Relaxed structures: In0.5625Al0.4375As/In0.4375Al0.5625As on InP(001)

Each layer is strained to the substrate's lattice, and an alloy is one quasirandom cell.

A superlattice of the two layers (Al25As48In23), relaxed in r2SCAN:
96
Lattice="8.3226 0 0 0 8.3226 0 0 0 35.1097" pbc="T T T"
In 8.288 4.195 0.731
Al 4.194 4.193 0.789
In 4.194 8.288 0.841
In 8.284 8.284 0.788
As 2.163 4.255 2.178
As 6.158 4.179 2.287
As 2.063 8.231 2.35
As 6.255 8.315 2.461
In 2.087 2.137 3.741
Al 6.234 2.137 3.717
Al 2.088 6.186 3.7
Al 6.234 6.193 3.729
As 0.004 6.124 5.066
As 4.157 6.137 5.078
As 4.279 2.18 5.195
As 8.205 2.188 5.183
Al 4.192 4.195 6.598
Al 8.291 4.193 6.598
In 4.196 8.285 6.601
In 8.283 8.283 6.603
As 2.081 4.166 7.901
As 6.242 4.279 8.016
As 2.086 0.005 8.117
As 6.23 8.219 8.232
In 6.231 2.148 9.592
In 2.097 2.153 9.593
In 2.095 6.18 9.594
Al 6.231 6.184 9.591
As 8.213 6.207 11.029
As 0.003 2.102 11.146
As 4.275 6.11 11.085
As 4.163 2.203 11.202
Al 4.196 4.194 12.635
In 4.197 8.284 12.578
In 8.281 8.28 12.635
In 8.285 4.193 12.696
As 2.206 4.282 14.079
As 2.104 8.206 14.133
As 6.11 4.158 14.197
As 6.21 0.006 14.25
In 2.144 2.094 15.549
Al 6.18 2.091 15.59
Al 2.144 6.232 15.575
Al 6.189 6.234 15.561
As 8.316 6.222 16.811
As 8.232 2.096 16.921
As 4.182 6.253 17.034
As 4.255 2.07 17.141
Al 4.191 4.191 18.441
In 8.288 8.285 18.428
In 8.286 4.196 18.462
Al 4.192 8.292 18.483
As 2.19 4.253 19.855
As 2.165 8.231 19.881
As 6.122 4.175 19.965
As 6.154 8.31 19.99
Al 6.196 2.097 21.327
Al 2.127 6.227 21.311
Al 6.198 6.228 21.341
In 2.128 2.094 21.351
As 0.005 6.143 22.622
As 8.209 2.179 22.736
As 4.157 6.243 22.754
As 4.282 2.079 22.869
Al 8.288 4.196 24.149
Al 4.188 4.193 24.163
Al 4.192 8.29 24.166
In 8.285 8.288 24.16
As 2.085 4.163 25.46
As 2.187 0.002 25.552
As 6.229 4.275 25.573
As 6.125 8.215 25.666
In 2.142 2.106 27.094
In 6.19 2.104 27.092
In 2.138 6.22 27.095
Al 6.195 6.223 27.094
As 8.219 6.247 28.463
As 0.005 2.073 28.578
As 4.279 6.221 28.661
As 4.166 2.095 28.774
Al 4.195 4.19 30.095
In 8.284 4.196 30.077
Al 4.194 8.289 30.067
In 8.283 8.284 30.103
As 2.177 4.278 31.49
As 2.198 8.205 31.501
As 6.113 0.003 31.617
As 6.141 4.156 31.607
In 2.139 2.086 32.945
Al 6.184 2.088 32.984
Al 2.139 6.233 32.968
Al 6.191 6.234 32.956
As 8.316 6.258 34.222
As 8.231 2.061 34.332
As 4.179 6.155 34.398
As 4.256 2.165 34.508
